Relaxed structures: PtTeSe on MoTeSe

In the stack, the two sheets are strained by up to about 3% to share a cell.

The stack (Mo4Pt3Se7Te7), relaxed in r2SCAN+rVV10:
21
Lattice="6.7436 0 0 -3.3718 5.8402 0 0 0 23.6072" pbc="T T F"
Te -0.001 1.947 6.98
Te 3.372 1.947 6.98
Te -1.686 4.867 6.979
Te 1.686 4.866 6.979
Mo 3.375 0.002 8.853
Mo 6.742 0.001 8.853
Mo -1.687 2.921 8.854
Mo 1.685 2.917 8.854
Se -0.005 1.947 10.481
Se 3.373 1.948 10.486
Se -1.684 4.873 10.472
Se 1.687 4.859 10.477
Se 4.802 0.178 13.908
Se 1.44 2.118 13.905
Se -1.941 4.053 13.913
Pt 0.311 0.171 15.187
Pt 3.682 2.117 15.198
Pt 0.311 4.063 15.189
Te 2.556 0.167 16.576
Te -0.811 2.117 16.574
Te 2.557 4.066 16.575
